Relaxed structures from a DFT study of SiH3Cl adsorbed on amorphous Al2O3 with 7.2 OH per nm²

They can include metastable forms and reference structures, such as a clean host or a free molecule. Learned potentials proposed many of the starting structures, and made any amorphous part.

A slab (Al36ClH17O61Si), relaxed in r2SCAN+rVV10 with the first 52 atoms held:
116
Lattice="10.3634 0 0 -0.0736 10.699 0 0 0 29" pbc="T T F"
H 0.559 4.656 5
H 9.607 0.713 5.199
H 5.632 10.403 5.731
O 0.467 5.129 5.829
O 9.748 10.666 5.761
H 9.216 6.821 6.071
O 5.081 10.394 6.52
H 5.85 3.325 6.611
H 1.074 0.032 6.696
O 8.667 6.339 6.703
O 9.895 2.857 6.856
O 7.309 9.059 6.923
O 7.394 1.112 7.008
O 5.21 2.731 7.013
O 2.407 3.369 7.13
Al 9.449 4.684 7.081
Al 1.776 5.05 7.104
O 2.843 6.349 7.106
Al 8.641 10.293 7.097
O 1.708 0.529 7.281
Al 1.059 2.227 7.485
Al 5.694 1.061 7.626
O 7.882 4.029 7.639
O 9.609 8.793 7.656
Al 8.473 2.212 7.85
Al 5.698 9.097 7.78
Al 8.071 7.673 7.858
O 3.776 9.044 8.201
Al 3.864 3.176 8.336
O 0.419 4.942 8.326
O 9.387 0.712 8.424
Al 3.141 7.388 8.432
O 4.031 1.361 8.509
O 6.329 7.542 8.528
Al 2.936 10.63 8.5
O 5.972 10.427 8.972
Al 6.879 4.149 9.114
O 0.801 2.328 9.245
O 5.134 4.168 9.174
Al 10.305 8.272 9.16
O 1.593 7.613 9.329
O 9.011 7.104 9.36
O 7.605 2.534 9.503
O 2.728 4.054 9.619
Al 0.226 0.58 9.739
O 4.096 6.629 9.674
Al 0.954 4.024 9.782
O 1.936 10.629 9.955
O 7.274 5.504 10.122
Al 5.875 6.843 10.183
O 9.971 9.604 10.252
Al 4.009 4.947 10.604
Al 5.887 10.119 10.639
Al 8.896 5.934 10.705
O 10.06 4.551 10.953
Al 8.013 1.809 11.088
Al 1.988 7.28 11.083
O 9.731 1.306 11.206
O 6.365 8.446 11.188
O 4.387 10.541 11.485
O 6.887 0.545 11.579
O 2.469 5.652 11.566
O 5.237 5.968 11.618
O 0.267 7.422 11.664
Al 2.553 10.388 11.696
O 4.489 3.598 11.798
Al 10.094 9.13 11.902
O 2.743 8.53 12.07
O 7.625 3.101 12.203
O 2.29 1.448 12.285
O 8.612 5.913 12.517
O 0.889 10.227 12.528
Al 0.385 1.208 12.716
Al 3.502 2.547 12.79
Al 6.009 3.345 12.789
Al 9.683 4.348 12.818
Al 7.061 8.505 12.865
Al 5.332 0.224 13.039
O 8.807 8.608 12.951
O 0.162 2.87 13.35
Al 2.248 5.425 13.303
Al 5.13 6.155 13.323
O 5.065 1.912 13.474
Al 9.945 7.037 13.461
O 0.541 5.5 13.55
H 1.625 3.354 13.824
O 2.569 3.726 13.781
O 6.492 7.147 13.801
O 6.589 9.976 13.786
O 6.032 4.72 13.921
O 3.496 6.571 13.87
O 3.81 10.042 13.884
O 9.412 0.803 13.956
Al 2.825 8.372 13.969
Al 7.637 5.634 14.107
O 0.97 8.015 14.162
O 8.635 4.154 14.39
Al 9.175 2.482 14.671
Al 8.001 10.625 14.687
H 3.696 10.432 14.781
O 8.846 6.749 14.947
H 1.615 1.275 15.007
H 0.939 8.166 15.121
O 7.625 1.583 15.32
H 8.554 7.598 15.345
O 2.786 8.47 15.727
H 6.842 1.881 15.79
O 8.374 9.379 15.831
O 10.246 2.487 16.151
H 3.303 9.058 16.278
Si 1.62 1.711 16.42
Cl 3.803 0.897 16.585
H 8.926 9.566 16.591
H 10.148 3.274 16.695
H 2.116 3.029 16.855
H 1.128 0.747 17.419

A slab (Al36ClH17O61Si), relaxed in r2SCAN+rVV10 with the first 52 atoms held:
116
Lattice="10.3634 0 0 -0.0736 10.699 0 0 0 29" pbc="T T F"
H 0.559 4.656 5
H 9.607 0.713 5.199
H 5.632 10.403 5.731
O 0.467 5.129 5.829
O 9.748 10.666 5.761
H 9.216 6.821 6.071
O 5.081 10.394 6.52
H 5.85 3.325 6.611
H 1.074 0.032 6.696
O 8.667 6.339 6.703
O 9.895 2.857 6.856
O 7.309 9.059 6.923
O 7.394 1.112 7.008
O 5.21 2.731 7.013
O 2.407 3.369 7.13
Al 9.449 4.684 7.081
Al 1.776 5.05 7.104
O 2.843 6.349 7.106
Al 8.641 10.293 7.097
O 1.708 0.529 7.281
Al 1.059 2.227 7.485
Al 5.694 1.061 7.626
O 7.882 4.029 7.639
O 9.609 8.793 7.656
Al 8.473 2.212 7.85
Al 5.698 9.097 7.78
Al 8.071 7.673 7.858
O 3.776 9.044 8.201
Al 3.864 3.176 8.336
O 0.419 4.942 8.326
O 9.387 0.712 8.424
Al 3.141 7.388 8.432
O 4.031 1.361 8.509
O 6.329 7.542 8.528
Al 2.936 10.63 8.5
O 5.972 10.427 8.972
Al 6.879 4.149 9.114
O 0.801 2.328 9.245
O 5.134 4.168 9.174
Al 10.305 8.272 9.16
O 1.593 7.613 9.329
O 9.011 7.104 9.36
O 7.605 2.534 9.503
O 2.728 4.054 9.619
Al 0.226 0.58 9.739
O 4.096 6.629 9.674
Al 0.954 4.024 9.782
O 1.936 10.629 9.955
O 7.274 5.504 10.122
Al 5.875 6.843 10.183
O 9.971 9.604 10.252
Al 4.009 4.947 10.604
Al 5.887 10.119 10.639
Al 8.895 5.934 10.704
O 10.06 4.551 10.953
Al 8.012 1.808 11.088
Al 1.987 7.279 11.082
O 9.73 1.307 11.205
O 6.364 8.445 11.187
O 4.386 10.54 11.483
O 6.888 0.544 11.578
O 2.468 5.652 11.565
O 5.237 5.967 11.618
O 0.266 7.422 11.665
Al 2.552 10.388 11.698
O 4.488 3.598 11.799
Al 10.093 9.131 11.902
O 2.742 8.529 12.07
O 7.624 3.1 12.204
O 2.287 1.449 12.284
O 8.612 5.914 12.517
O 0.887 10.228 12.528
Al 0.382 1.208 12.715
Al 3.5 2.547 12.79
Al 6.008 3.343 12.789
Al 9.683 4.348 12.819
Al 7.059 8.504 12.863
Al 5.325 0.222 13.038
O 8.805 8.609 12.951
Al 2.247 5.423 13.302
Al 5.129 6.153 13.322
O 0.16 2.869 13.352
O 5.063 1.911 13.474
Al 9.944 7.039 13.462
O 0.54 5.502 13.551
H 1.624 3.353 13.825
O 2.568 3.725 13.782
O 6.49 7.146 13.801
O 6.582 9.973 13.784
O 6.031 4.719 13.921
O 3.495 6.569 13.868
O 3.798 10.048 13.88
O 9.405 0.802 13.951
Al 2.824 8.371 13.968
Al 7.635 5.635 14.106
O 0.969 8.018 14.165
O 8.634 4.155 14.39
Al 9.167 2.481 14.667
Al 7.994 10.624 14.682
H 3.681 10.44 14.776
O 8.845 6.751 14.946
H 1.602 1.275 15.006
H 0.939 8.163 15.125
O 7.613 1.583 15.311
H 8.551 7.599 15.344
O 2.797 8.464 15.725
H 6.831 1.88 15.781
O 8.365 9.379 15.829
O 10.23 2.474 16.154
H 3.318 9.05 16.274
Si 1.608 1.706 16.42
Cl 3.793 0.899 16.574
H 8.9 9.571 16.6
H 10.124 3.253 16.709
H 2.097 3.025 16.859
H 1.121 0.74 17.421

A slab (Al36ClH17O61Si), relaxed in r2SCAN+rVV10 with the first 52 atoms held:
116
Lattice="10.3634 0 0 -0.0736 10.699 0 0 0 29" pbc="T T F"
H 0.559 4.656 5
H 9.607 0.713 5.199
H 5.632 10.403 5.731
O 0.467 5.129 5.829
O 9.748 10.666 5.761
H 9.216 6.821 6.071
O 5.081 10.394 6.52
H 5.85 3.325 6.611
H 1.074 0.032 6.696
O 8.667 6.339 6.703
O 9.895 2.857 6.856
O 7.309 9.059 6.923
O 7.394 1.112 7.008
O 5.21 2.731 7.013
O 2.407 3.369 7.13
Al 9.449 4.684 7.081
Al 1.776 5.05 7.104
O 2.843 6.349 7.106
Al 8.641 10.293 7.097
O 1.708 0.529 7.281
Al 1.059 2.227 7.485
Al 5.694 1.061 7.626
O 7.882 4.029 7.639
O 9.609 8.793 7.656
Al 8.473 2.212 7.85
Al 5.698 9.097 7.78
Al 8.071 7.673 7.858
O 3.776 9.044 8.201
Al 3.864 3.176 8.336
O 0.419 4.942 8.326
O 9.387 0.712 8.424
Al 3.141 7.388 8.432
O 4.031 1.361 8.509
O 6.329 7.542 8.528
Al 2.936 10.63 8.5
O 5.972 10.427 8.972
Al 6.879 4.149 9.114
O 0.801 2.328 9.245
O 5.134 4.168 9.174
Al 10.305 8.272 9.16
O 1.593 7.613 9.329
O 9.011 7.104 9.36
O 7.605 2.534 9.503
O 2.728 4.054 9.619
Al 0.226 0.58 9.739
O 4.096 6.629 9.674
Al 0.954 4.024 9.782
O 1.936 10.629 9.955
O 7.274 5.504 10.122
Al 5.875 6.843 10.183
O 9.971 9.604 10.252
Al 4.009 4.947 10.604
Al 5.885 10.116 10.638
Al 8.891 5.934 10.701
O 10.059 4.547 10.959
Al 8.021 1.816 11.094
Al 1.988 7.274 11.083
O 9.753 1.325 11.233
O 6.378 8.45 11.19
O 4.389 10.537 11.498
O 6.882 0.551 11.579
O 2.476 5.657 11.565
O 5.235 5.974 11.62
O 0.271 7.434 11.664
Al 2.555 10.405 11.66
O 4.498 3.578 11.782
Al 10.106 9.138 11.903
O 2.738 8.54 12.062
O 7.612 3.114 12.181
O 2.309 1.442 12.252
O 8.614 5.938 12.507
O 0.9 10.23 12.548
Al 0.432 1.216 12.75
Al 3.476 2.582 12.84
Al 5.998 3.339 12.784
Al 9.694 4.378 12.817
Al 7.071 8.509 12.871
Al 5.382 0.247 13.022
O 8.823 8.63 12.965
Al 2.264 5.361 13.307
Al 5.128 6.144 13.323
O 0.296 2.923 13.396
O 5.061 1.911 13.494
O 0.549 5.533 13.531
Al 9.954 7.053 13.461
H 1.271 3.261 13.709
O 2.596 3.743 13.784
O 6.486 7.151 13.801
O 6.636 9.993 13.785
O 9.411 0.922 13.948
O 6.041 4.721 13.919
O 3.49 6.568 13.877
Al 2.846 8.319 13.929
O 3.964 9.939 13.92
Al 7.637 5.637 14.09
O 0.981 8.053 14.18
O 8.646 4.148 14.325
H 2.568 0.331 14.619
Al 8.045 10.657 14.665
Al 9.145 2.525 14.823
O 8.848 6.747 14.936
H 4.127 9.883 14.883
H 0.801 8.445 15.043
O 2.129 1.068 15.066
O 7.572 1.582 15.303
H 8.568 7.584 15.36
O 3.021 8.643 15.68
O 8.491 9.429 15.805
H 6.908 1.819 15.952
H 2.928 7.933 16.316
H 4.227 0.837 16.477
Si 2.829 1.367 16.545
H 8.923 9.676 16.624
Cl 10.155 2.631 16.708
H 2.9 2.822 16.774
H 2.138 0.681 17.657
